Relaxed structures: P63/mmc Ti(10-11) on Cmm2 V2MoO8(010)

5 cells of Ti(10-11) on 5 of V2MoO8(010), with [2-1-1-3] along [10-1]; the film is strained by −1.2% and −4.5% in the plane and +3.5% along its normal. The learned potential PET-MAD placed the film on the substrate, for up to three pairs of terminations. DFT then relaxed up to 6 Å on each side of the interface, with the rest of the substrate held and the rest of the film rigid, and the same atoms of each slab alone.

The interface (Mo15O120Ti60V30), relaxed in r2SCAN+rVV10:
225
Lattice="3.6542 3.9991 0 -10.9626 7.9982 0 0 0 53.76" pbc="T T F"
O -1.95 3.449 6.646
O 1.704 3.449 6.646
O -9.259 7.448 6.646
O -5.604 7.449 6.646
O -1.95 7.449 6.646
O -0.066 1.367 6.814
O -3.72 5.366 6.814
O -0.066 5.366 6.814
O -7.374 9.365 6.814
O -3.72 9.365 6.814
V -3.586 3.779 7.051
V 0.068 3.779 7.051
V -7.241 7.778 7.051
V -3.586 7.778 7.051
V -7.241 11.777 7.051
O -3.655 3.598 8.786
O -0.001 3.598 8.786
O -7.309 7.597 8.786
O -3.655 7.597 8.786
O -7.309 11.597 8.786
O -0.086 1.61 10.657
O -1.883 3.528 10.664
O 1.772 3.528 10.664
Mo -3.784 3.913 10.656
Mo -0.13 3.913 10.656
Mo 3.525 3.913 10.656
O -7.394 5.609 10.657
O -3.74 5.609 10.657
O -0.086 5.609 10.657
O -9.191 7.527 10.664
O -5.537 7.527 10.664
O -1.883 7.527 10.664
Mo -7.438 7.912 10.656
Mo -3.784 7.912 10.656
O -7.394 9.608 10.657
O -3.654 3.604 12.522
O 0 3.605 12.522
O -7.308 7.604 12.522
O -3.654 7.604 12.522
O -7.308 11.603 12.522
O 0 1.577 14.246
O -7.308 5.576 14.246
O -3.654 5.576 14.246
O 0 5.576 14.246
O -7.308 9.575 14.246
V -3.654 3.973 14.255
V 0 3.973 14.255
V -7.308 7.972 14.255
V -3.654 7.972 14.255
V -7.308 11.971 14.255
O -1.827 3.65 14.656
O 1.827 3.65 14.656
O -9.135 7.649 14.656
O -5.481 7.649 14.656
O -1.827 7.649 14.656
O -3.654 3.65 16.234
O 0 3.65 16.234
O -7.308 7.649 16.234
O -3.654 7.649 16.234
O -7.308 11.648 16.234
O -1.827 1.577 16.644
V -1.827 3.973 16.636
V 1.827 3.973 16.636
O -5.481 5.576 16.644
O -1.827 5.576 16.644
V -9.135 7.972 16.636
V -5.481 7.972 16.636
V -1.827 7.972 16.636
O -9.135 9.575 16.644
O -5.481 9.575 16.644
O -1.827 3.604 18.368
O 1.827 3.605 18.368
O -9.135 7.604 18.368
O -5.481 7.604 18.368
O -1.827 7.604 18.368
O -1.827 1.603 20.245
O -3.654 3.535 20.245
O 0 3.535 20.245
Mo -1.827 3.897 20.245
Mo 1.827 3.897 20.245
O -5.481 5.603 20.245
O -1.827 5.603 20.245
O -7.308 7.534 20.245
O -3.654 7.534 20.245
Mo -9.135 7.896 20.245
Mo -5.481 7.896 20.245
Mo -1.827 7.896 20.245
O -9.135 9.602 20.245
O -5.481 9.602 20.245
O -7.308 11.533 20.245
O -1.827 3.604 22.121
O 1.827 3.605 22.121
O -9.135 7.604 22.121
O -5.481 7.604 22.121
O -1.827 7.604 22.121
O -1.827 1.577 23.846
O -5.481 5.576 23.846
O -1.827 5.576 23.846
O -9.135 9.575 23.846
O -5.481 9.575 23.846
V -1.827 3.973 23.854
V 1.827 3.973 23.854
V -9.135 7.972 23.854
V -5.481 7.972 23.854
V -1.827 7.972 23.854
O -3.654 3.65 24.256
O 0 3.65 24.256
O -7.308 7.649 24.256
O -3.654 7.649 24.256
O -7.308 11.648 24.256
O -1.827 3.65 25.833
O 1.827 3.65 25.833
O -9.135 7.649 25.833
O -5.481 7.649 25.833
O -1.827 7.649 25.833
O 0 1.577 26.243
V -3.654 3.973 26.235
V 0 3.973 26.235
O -7.308 5.576 26.243
O -3.654 5.576 26.243
O 0 5.576 26.243
V -7.308 7.972 26.235
V -3.654 7.972 26.235
O -7.308 9.575 26.243
V -7.308 11.971 26.235
O -3.654 3.604 27.967
O 0 3.605 27.967
O -7.308 7.604 27.967
O -3.654 7.604 27.967
O -7.308 11.603 27.967
O -0.097 1.575 29.848
Mo -3.672 3.74 29.822
Mo 0.039 3.821 29.79
O 0.107 5.535 29.802
O -5.498 7.349 29.844
Mo -7.279 7.846 29.792
Mo -3.675 7.794 29.801
Mo -7.309 11.862 29.795
O 1.865 3.353 29.866
O -7.37 5.494 29.945
O -1.864 7.397 29.862
O -9.121 7.564 29.901
O -7.18 9.544 29.945
O -1.794 3.53 30.022
O -3.706 5.429 30.032
O -3.804 7.467 31.815
O -3.972 3.094 31.903
O 0.357 3.804 31.866
O -7.264 7.556 31.851
O -7.224 11.815 31.858
V 0.312 0.559 33.351
V -3.888 7.872 33.431
V 0.564 4.21 33.471
V -0.591 6.588 33.469
V -7.277 7.452 33.516
O 0.151 2.291 34.111
O -2.443 6.9 34.136
O -9.123 7.731 34.094
O -4.04 9.583 34.092
O 2.426 3.746 34.224
O -1.098 4.733 34.217
O -5.458 6.983 34.212
O -2.573 1.974 34.325
O -4.002 4.345 34.403
O -6.996 9.147 34.398
Ti -6.997 10.885 35.212
Ti -3.979 6.097 35.257
Ti -2.429 3.719 35.397
Ti -1.147 1.266 35.624
Ti -5.502 8.522 35.624
Ti 1.174 2.753 35.735
Ti -6.785 5.984 35.806
Ti -1.669 7.616 35.825
Ti -8.338 8.369 35.834
Ti -0.22 5.236 35.983
Ti 0.635 0.745 37.809
Ti -0.862 3.046 37.767
Ti -2.319 5.461 37.768
Ti -3.745 7.938 37.782
Ti -5.243 10.23 37.785
Ti -7.975 10.252 37.895
Ti -5.052 5.457 37.976
Ti -3.636 2.993 38.083
Ti -6.598 7.757 38.118
Ti 1.472 4.529 38.156
Ti 0.941 2.53 40.121
Ti -0.54 4.96 40.079
Ti -7.094 5.742 40.102
Ti -2.01 7.36 40.07
Ti -8.584 8.172 40.075
Ti -1.872 2.452 40.343
Ti 3.244 4.052 40.343
Ti -3.334 4.852 40.343
Ti -4.795 7.251 40.343
Ti -6.257 9.651 40.343
Ti 1.225 4.415 42.39
Ti -5.352 5.214 42.39
Ti -0.236 6.814 42.39
Ti -6.814 7.614 42.39
Ti -8.276 10.013 42.39
Ti -0.125 1.899 42.602
Ti -1.586 4.299 42.602
Ti -3.048 6.698 42.602
Ti -9.626 7.498 42.602
Ti -4.51 9.098 42.602
Ti -2.118 2.272 44.69
Ti 2.997 3.871 44.69
Ti -3.58 4.671 44.69
Ti -5.042 7.071 44.69
Ti -6.503 9.47 44.69
Ti 0.174 3.755 44.99
Ti -1.287 6.154 44.99
Ti -7.865 6.954 44.99
Ti -2.749 8.554 44.99
Ti -9.327 9.354 44.99
Ti -0.402 1.688 46.85
Ti -1.863 4.088 46.85
Ti -3.325 6.487 46.85
Ti -9.902 7.287 46.85
Ti -4.787 8.887 46.85
Ti 1.899 3.168 47.084
Ti -4.679 3.968 47.084
Ti 0.437 5.568 47.084
Ti -6.14 6.368 47.084
Ti -7.602 8.767 47.084

The strained slab of P63/mmc Ti(10-11) alone (Ti60), relaxed in r2SCAN+rVV10:
60
Lattice="3.6542 3.9991 0 -10.9626 7.9982 0 0 0 25.6" pbc="T T F"
Ti -1 1.355 7.024
Ti -2.469 3.746 7.031
Ti -3.928 6.148 7.032
Ti -5.388 8.551 7.026
Ti -6.854 10.944 7.033
Ti 1.331 2.885 7.336
Ti -0.135 5.283 7.319
Ti -6.709 6.084 7.333
Ti -1.597 7.682 7.318
Ti -8.176 8.481 7.311
Ti -0.76 3.166 9.204
Ti -2.22 5.566 9.203
Ti -3.683 7.963 9.201
Ti -10.26 8.762 9.199
Ti -5.144 10.365 9.205
Ti -3.578 3.07 9.47
Ti 1.537 4.673 9.472
Ti -5.038 5.467 9.473
Ti -6.502 7.872 9.471
Ti -7.96 10.264 9.472
Ti 1.021 2.647 11.549
Ti -7.019 5.848 11.549
Ti -0.441 5.049 11.551
Ti -1.904 7.446 11.551
Ti -8.481 8.247 11.551
Ti -1.789 2.538 11.779
Ti 3.326 4.137 11.779
Ti -3.251 4.937 11.779
Ti -4.713 7.337 11.779
Ti -6.174 9.736 11.779
Ti -3.808 2.9 13.826
Ti 1.308 4.5 13.826
Ti -5.27 5.3 13.826
Ti -6.731 7.699 13.826
Ti -8.193 10.099 13.826
Ti -0.042 1.985 14.038
Ti -1.504 4.384 14.038
Ti -2.966 6.784 14.038
Ti -9.543 7.583 14.038
Ti -4.427 9.183 14.038
Ti -2.036 2.357 16.126
Ti 3.08 3.957 16.126
Ti -3.498 4.757 16.126
Ti -4.959 7.156 16.126
Ti -6.421 9.556 16.126
Ti 0.257 3.84 16.426
Ti -6.321 4.64 16.426
Ti -1.205 6.24 16.426
Ti -7.782 7.04 16.426
Ti -9.244 9.439 16.426
Ti -0.319 1.774 18.287
Ti -1.781 4.173 18.287
Ti -3.243 6.573 18.287
Ti -9.82 7.372 18.287
Ti -4.704 8.972 18.287
Ti 1.981 3.254 18.52
Ti -4.596 4.054 18.52
Ti 0.519 5.653 18.52
Ti -6.058 6.453 18.52
Ti -7.52 8.853 18.52
